Relaxed surfaces of MnSn3O8 (Cmmm)

Miller indices refer to the conventional cell with roughly a = 6.6 Å, b = 6.6 Å, c = 18.7 Å. A slab's termination, or an adsorbate's site, needn't be the most stable one. Unless it was free, the lattice is the bulk crystal's, which may come from another functional.

A (110) slab (12 Mn, 96 O and 36 Sn atoms), relaxed in r2SCAN+rVV10 with the first 72 atoms held:
144
Lattice="4.654 0 0 -0.0034 18.7477 0 0 0 32.4123" pbc="T T F"
O 3.227 0.002 11.793
O 3.195 2.841 11.826
O 3.222 6.122 11.798
O 3.223 9.374 11.798
O 3.222 12.626 11.799
O 3.195 15.906 11.824
Mn 2.315 1.376 12.697
Sn 2.321 4.488 12.7
Sn 2.321 7.747 12.7
Sn 2.321 11 12.7
Sn 2.321 14.259 12.7
Mn 2.326 17.372 12.702
O 1.446 2.842 13.576
O 1.419 6.121 13.601
O 1.418 9.374 13.602
O 1.419 12.626 13.601
O 1.446 15.906 13.574
O 1.414 18.746 13.607
O 3.711 1.346 14.089
O 3.746 4.516 14.126
O 3.744 7.754 14.124
O 3.743 10.994 14.124
O 3.747 14.232 14.126
O 3.71 17.401 14.085
Mn 4.645 0 15.026
Sn 4.641 2.907 15.026
Sn 4.643 6.137 15.026
Sn 4.643 9.374 15.026
Sn 4.643 12.61 15.026
Sn 4.645 15.84 15.026
O 0.885 4.515 15.926
O 0.888 7.753 15.929
O 0.888 10.994 15.929
O 0.886 14.231 15.927
O 0.922 1.346 15.967
O 0.921 17.401 15.963
O 3.218 0.002 16.445
O 3.186 2.841 16.478
O 3.213 6.121 16.451
O 3.214 9.374 16.451
O 3.213 12.626 16.451
O 3.186 15.906 16.476
Mn 2.305 1.375 17.35
Sn 2.311 4.488 17.352
Sn 2.311 7.747 17.352
Sn 2.311 11 17.353
Sn 2.311 14.259 17.353
Mn 2.317 17.372 17.355
O 1.437 2.841 18.228
O 1.437 15.906 18.227
O 1.409 6.121 18.254
O 1.409 9.373 18.254
O 1.409 12.626 18.254
O 1.405 18.745 18.26
O 3.702 1.346 18.742
O 3.701 17.4 18.738
O 3.737 4.516 18.778
O 3.734 7.753 18.776
O 3.734 10.993 18.776
O 3.737 14.232 18.779
Mn 4.635 -0.001 19.679
Sn 4.632 2.907 19.679
Sn 4.634 6.137 19.679
Sn 4.634 9.373 19.679
Sn 4.634 12.61 19.679
Sn 4.635 15.84 19.678
O 0.913 1.346 20.62
O 0.876 4.515 20.579
O 0.879 7.753 20.581
O 0.879 10.993 20.581
O 0.876 14.231 20.579
O 0.912 17.401 20.615
O 2.996 6.109 6.909
O 2.987 9.374 6.877
O 2.995 12.639 6.909
O 3.056 2.763 7.191
O 3.053 15.986 7.193
O 2.964 0.002 7.332
Sn 2.373 7.755 7.9
Sn 2.373 10.993 7.9
Sn 2.388 4.523 7.979
Sn 2.386 14.226 7.979
Mn 2.43 1.448 8.243
Mn 2.426 17.307 8.24
O 1.281 6.161 8.781
O 1.269 9.374 8.75
O 1.28 12.586 8.781
O 1.343 2.96 8.884
O 1.342 15.787 8.885
O 1.308 0 9.011
O 3.666 7.766 9.443
O 3.666 10.981 9.443
O 3.7 1.38 9.534
O 3.691 4.553 9.499
O 3.689 14.193 9.499
O 3.703 17.372 9.525
Sn 4.638 6.17 10.34
Sn 4.631 9.374 10.32
Sn 4.638 12.577 10.34
Sn 0.006 2.962 10.403
Sn 0.004 15.783 10.399
Mn 0.072 18.741 10.397
O 0.905 7.772 11.23
O 0.905 10.975 11.23
O 0.946 1.372 11.32
O 0.893 4.57 11.274
O 0.892 14.178 11.275
O 0.946 17.374 11.315
O 3.227 0.002 21.118
O 3.178 2.882 21.128
O 3.212 6.154 21.13
O 3.212 12.594 21.13
O 3.173 15.865 21.12
O 3.22 9.374 21.153
Mn 2.311 1.42 21.979
Sn 2.3 4.533 22.009
Sn 2.295 7.762 22.05
Sn 2.296 10.986 22.05
Sn 2.302 14.216 22.008
Mn 2.321 17.334 21.981
O 1.386 2.89 22.826
O 1.397 15.86 22.834
O 1.329 6.151 22.903
O 1.328 9.374 22.928
O 1.331 12.597 22.904
O 1.378 18.739 22.856
O 3.556 1.447 23.38
O 3.58 17.296 23.358
O 3.593 4.598 23.553
O 3.586 7.768 23.623
O 3.587 10.979 23.623
O 3.597 14.148 23.552
Mn 0.026 18.745 24.097
Sn 0.012 2.991 24.295
Sn 0.018 15.753 24.294
Sn 0.057 6.174 24.46
Sn 0.038 9.373 24.475
Sn 0.059 12.571 24.46
O 0.565 1.303 25.187
O 0.545 17.444 25.198
O 0.681 4.528 25.401
O 0.683 14.216 25.403
O 0.671 7.771 25.494
O 0.671 10.975 25.494

A (112) slab (12 Mn, 96 O and 36 Sn atoms), relaxed in r2SCAN+rVV10:
144
Lattice="4.654 0 0 -0.0221 20.9294 0 0 0 29.9927" pbc="T T F"
O 3.955 11.604 6.927
O 1.205 9.434 7.014
O 3.049 6.145 7.096
O 1.085 14.926 7.058
O 2.907 17.167 7.101
O 1.053 4.177 7.233
O 4.083 0.845 7.38
Sn 0.13 13.3 7.415
Sn 2.182 7.848 7.455
O 1.366 20.116 7.684
Sn 0.114 2.621 7.795
Mn 2.367 18.667 7.819
Sn 0.03 10.381 8.424
Sn 2.276 15.795 8.502
O 3.633 8.613 8.577
O 3.318 14.009 8.554
Sn 2.268 5.009 8.652
O 1.102 12.145 8.717
O 3.743 19.349 8.706
O 1.212 6.773 8.832
Mn 0.205 20.9 8.79
O 3.243 3.214 8.885
O 1.363 17.63 8.906
O 1.135 1.559 9.127
O 3.339 11.079 9.89
O 3.702 16.471 9.917
O 3.618 5.724 10.043
O 0.954 9.358 10.022
O 1.36 14.728 10.05
Sn 4.571 7.56 10.12
Sn 2.38 12.905 10.058
O 3.27 0.661 10.199
O 1.363 3.958 10.243
Sn 4.628 18.316 10.245
O 0.98 20.09 10.339
Mn 2.364 2.255 10.36
O 3.201 8.202 11.403
Sn 2.313 10.041 11.389
O 3.727 13.572 11.371
Sn 4.631 15.401 11.425
Sn 4.616 4.689 11.548
O 1.412 11.878 11.546
O 3.191 19.013 11.461
O 3.706 2.877 11.56
O 0.843 6.529 11.643
Mn 2.33 20.74 11.566
O 0.885 17.216 11.667
O 1.433 1.439 11.753
O 3.715 10.698 12.724
O 3.727 0.448 12.783
O 3.225 16.06 12.765
O 3.17 5.276 12.898
Sn 2.275 7.136 12.928
O 1.373 9.007 12.934
Sn -0.001 12.522 12.877
O 0.917 14.363 12.945
Sn 2.305 17.914 12.945
Mn 4.649 2.086 12.995
O 1.431 19.771 12.99
O 0.917 3.723 13.131
O 3.215 2.701 14.208
O 3.713 7.803 14.174
Sn 4.62 9.648 14.241
O 3.233 13.168 14.191
O 3.729 18.533 14.236
Mn 2.298 4.343 14.337
Sn 2.309 15.007 14.28
Sn -0.01 20.379 14.296
O 0.929 1.279 14.419
O 0.892 11.483 14.39
O 1.401 16.846 14.445
O 1.426 6.053 14.451
O 3.2 0.152 15.542
O 3.202 10.289 15.548
O 3.697 4.927 15.573
O 3.712 15.651 15.602
Mn 2.328 1.862 15.656
Sn 4.614 6.756 15.696
Sn 2.295 12.128 15.713
O 1.411 3.504 15.784
O 0.875 8.602 15.756
O 1.371 13.967 15.801
Sn -0.016 17.486 15.751
O 0.891 19.331 15.818
O 3.709 2.482 16.861
Mn 4.631 4.119 16.997
O 3.173 7.364 17.003
Sn 2.299 9.22 17.048
O 3.687 12.772 17.048
O 1.456 0.93 17.094
Sn 4.605 14.612 17.115
O 3.231 18.127 17.058
Sn 2.329 19.999 17.065
O 0.899 5.758 17.21
O 1.379 11.074 17.227
O 0.889 16.437 17.268
O 3.193 4.766 18.239
O 3.719 9.918 18.325
O 3.761 20.606 18.349
Sn 0.01 1.516 18.445
O 0.92 3.328 18.433
Mn 2.274 6.395 18.426
O 3.192 15.257 18.446
O 1.413 8.122 18.531
Sn 4.627 11.734 18.568
O 0.877 13.563 18.622
Sn 2.291 17.093 18.604
O 1.403 18.933 18.589
Mn 2.262 3.95 19.632
O 3.263 2.248 19.749
O 3.624 7.045 19.654
Sn 4.63 8.819 19.747
O 1.356 5.545 19.793
O 1.009 0.481 19.949
O 3.244 12.407 19.943
Sn 2.224 14.229 19.934
Sn 0.033 19.575 19.873
O 3.65 17.777 19.97
O 0.902 10.664 20.076
O 1.265 16.056 20.103
O 3.491 4.646 20.866
O 1.383 2.992 21.107
O 3.241 9.505 21.086
Mn 4.399 6.235 21.203
O 3.392 20.362 21.161
Sn 2.358 1.197 21.34
O 0.86 7.786 21.286
O 3.502 14.989 21.276
O 1.286 13.126 21.438
O 0.971 18.522 21.415
Sn 2.328 11.34 21.49
Sn 4.574 16.754 21.568
Sn 4.512 3.584 22.197
Mn 2.237 8.468 22.173
O 3.238 7.019 22.309
Sn 2.422 19.287 22.537
O 0.543 5.361 22.613
Sn 4.474 13.835 22.578
O 3.573 2.029 22.76
O 1.577 0.06 22.896
O 1.697 9.968 22.891
O 3.519 12.209 22.935
O 3.399 17.7 22.978
O 0.649 15.531 23.066

A (116) slab (12 Mn, 96 O and 36 Sn atoms), relaxed in r2SCAN+rVV10 with the first 58 atoms held:
144
Lattice="4.654 0 0 -0.0594 33.6254 0 0 0 24.1517" pbc="T T F"
O 0.851 24.383 10.033
O 0.857 18.713 10.126
O 1.381 21.541 10.09
O 0.903 13.119 10.186
O 1.418 15.829 10.205
Sn 2.315 3.291 10.614
Sn 4.639 6.103 10.599
Mn 2.311 8.891 10.625
Sn 4.646 0.441 10.686
Sn 2.265 31.238 10.725
Mn 4.626 11.587 10.779
Sn 2.274 25.561 10.832
Sn 4.596 28.399 10.779
Mn 2.287 14.283 10.932
Sn 2.283 19.882 10.944
Sn 4.606 22.733 10.872
Sn 4.613 17.07 10.959
O 3.741 4.46 11.432
O 3.18 7.344 11.353
O 3.695 10.055 11.372
O 3.217 1.632 11.468
O 3.687 32.416 11.525
O 3.199 12.766 11.568
O 3.697 26.747 11.621
O 3.167 29.582 11.573
O 3.683 15.422 11.733
O 3.709 21.082 11.716
O 3.176 23.907 11.679
O 3.158 18.238 11.824
O 1.431 8.798 12.328
O 0.88 5.954 12.436
O 0.906 11.614 12.419
O 0.892 0.289 12.531
O 1.413 3.129 12.473
O 1.39 14.27 12.583
O 0.842 28.245 12.627
O 1.362 31.079 12.579
O 0.848 22.576 12.72
O 1.372 25.403 12.684
O 0.894 16.981 12.78
O 1.409 19.692 12.799
Sn 2.305 7.154 13.208
Sn 4.629 9.966 13.192
Mn 2.302 12.753 13.219
Sn 2.315 1.474 13.319
Sn 4.637 4.303 13.28
Mn 4.617 15.449 13.373
Sn 2.265 29.424 13.426
Sn 4.587 32.262 13.373
Mn 2.278 18.145 13.526
Sn 2.274 23.744 13.538
Sn 4.596 26.595 13.466
Sn 4.604 20.932 13.553
O 3.171 11.206 13.947
O 3.731 8.322 14.026
O 3.685 13.917 13.966
O 3.738 2.653 14.119
O 3.207 5.495 14.061
O 1.434 1.135 7.171
O 0.789 31.864 7.201
O 1.043 4.077 7.33
O 0.794 20.466 7.342
O 1.441 23.299 7.31
O 0.785 26.148 7.275
O 1.426 28.998 7.252
O 0.812 14.803 7.404
O 1.453 17.631 7.408
O 1.369 6.708 7.618
O 1.504 11.925 7.634
O 0.919 9.362 7.714
Sn 0.158 2.394 8.045
Sn 2.105 27.37 8.146
Sn 0.102 30.232 8.099
Sn 2.088 33.114 8.054
Mn 2.159 5.206 8.166
Sn 2.121 21.681 8.217
Sn 0.105 24.521 8.162
Mn 0.172 7.881 8.317
Sn 2.122 16.031 8.335
Sn 0.114 18.859 8.253
Sn 0.103 13.255 8.362
Mn 2.12 10.512 8.456
O 3.226 3.509 8.74
O 3.751 0.619 8.758
O 3.744 6.273 8.771
O 3.719 28.518 8.849
O 3.144 31.376 8.798
O 3.726 22.833 8.935
O 3.154 25.675 8.895
O 3.172 8.939 9
O 3.751 17.169 9.021
O 3.161 19.996 8.991
O 3.744 11.601 9.099
O 3.142 14.377 9.142
O 1.497 5 9.834
O 0.869 2.124 9.913
O 1.373 32.904 9.94
O 0.891 7.831 9.955
O 1.385 27.219 10.04
O 0.824 30.062 9.989
O 1.395 10.46 10.085
O 3.194 16.576 14.067
O 3.145 33.442 14.112
O 3.698 19.205 14.197
O 3.72 24.912 14.239
O 3.156 27.758 14.212
O 3.705 30.599 14.163
O 3.091 22.036 14.317
O 1.447 12.659 15.01
O 0.837 9.867 15.131
O 0.845 15.435 15.052
O 0.863 4.203 15.217
O 1.428 7.04 15.161
O 1.417 18.097 15.152
O 1.435 1.361 15.257
O 0.81 32.144 15.303
O 0.844 20.764 15.381
O 1.363 23.526 15.411
O 0.838 26.417 15.394
O 1.385 29.285 15.354
Mn 2.47 16.524 15.696
Sn 2.467 11.005 15.816
Sn 4.486 13.781 15.79
Mn 4.416 19.156 15.835
Sn 2.468 5.354 15.935
Sn 4.475 8.177 15.898
Sn 4.484 2.515 15.99
Mn 2.429 21.831 15.986
Sn 2.424 33.292 16.005
Sn 4.431 24.642 16.107
Sn 2.441 27.547 16.098
Sn 4.427 30.429 16.053
O 3.67 17.674 16.439
O 3.084 15.112 16.517
O 3.218 20.328 16.534
O 3.135 9.405 16.743
O 3.778 12.232 16.747
O 3.148 3.737 16.841
O 3.795 6.57 16.81
O 3.546 22.959 16.821
O 3.804 0.888 16.876
O 3.104 31.663 16.9
O 3.155 25.901 16.98
O 3.74 28.798 16.951

A (001) slab (6 Mn, 48 O and 18 Sn atoms), relaxed in r2SCAN+rVV10:
72
Lattice="4.654 0 0 -0.0187 9.305 0 0 0 33.0317" pbc="T T F"
O 3.32 1.219 7.243
O 1.325 8.069 7.251
Mn -0.013 9.295 7.414
O 3.628 3.556 8.457
O 0.993 5.749 8.45
O 0.896 1 8.576
Mn 2.57 2.196 8.577
Mn 2.071 7.094 8.586
O 3.752 8.308 8.581
Sn -0.006 4.651 9.848
O 1.448 3.178 9.935
O 3.184 6.124 9.932
O 3.165 1.362 10.067
O 1.476 7.937 10.065
Sn 0.007 0.002 10.169
Sn 2.284 2.411 11.639
O 3.766 3.766 11.579
O 0.871 5.544 11.58
Sn 2.355 6.896 11.642
O 0.896 0.934 11.719
O 3.748 8.37 11.716
Sn -0.007 4.653 13.22
Sn 0.001 0 13.323
O 3.22 1.436 13.252
O 1.43 3.256 13.282
O 3.209 6.049 13.284
O 1.42 7.871 13.253
O 0.902 0.906 14.922
Sn 2.339 2.32 14.891
O 3.76 3.742 14.865
O 0.879 5.564 14.865
Sn 2.3 6.986 14.892
O 3.737 8.4 14.923
O 3.222 1.419 16.527
O 1.427 3.234 16.505
Sn -0.008 4.652 16.479
O 3.212 6.071 16.505
O 1.417 7.887 16.527
Sn 0.002 0.001 16.553
Sn 2.309 2.333 18.14
O 3.747 3.747 18.109
O 0.892 5.559 18.109
Sn 2.33 6.973 18.139
O 0.889 0.911 18.167
O 3.75 8.395 18.166
O 3.218 1.397 19.749
Sn -0.007 4.653 19.708
O 1.42 7.909 19.748
Sn 0.001 0 19.811
O 1.428 3.217 19.78
O 3.209 6.088 19.778
O 3.752 3.719 21.312
O 0.882 5.588 21.315
Sn 2.364 2.243 21.392
Sn 2.274 7.062 21.39
O 0.882 0.887 21.452
O 3.759 8.415 21.452
Sn 4.641 4.651 22.862
O 1.483 3.291 22.964
O 3.154 6.022 22.966
O 3.2 1.475 23.097
O 1.445 7.834 23.1
Sn 0 0.002 23.183
O 0.878 5.65 24.45
Mn 2.559 6.864 24.446
Mn 2.078 2.457 24.454
O 3.753 3.653 24.455
O 1.019 1.097 24.575
O 3.636 8.21 24.582
Mn 4.643 4.662 25.617
O 1.328 3.434 25.788
O 3.305 5.889 25.78
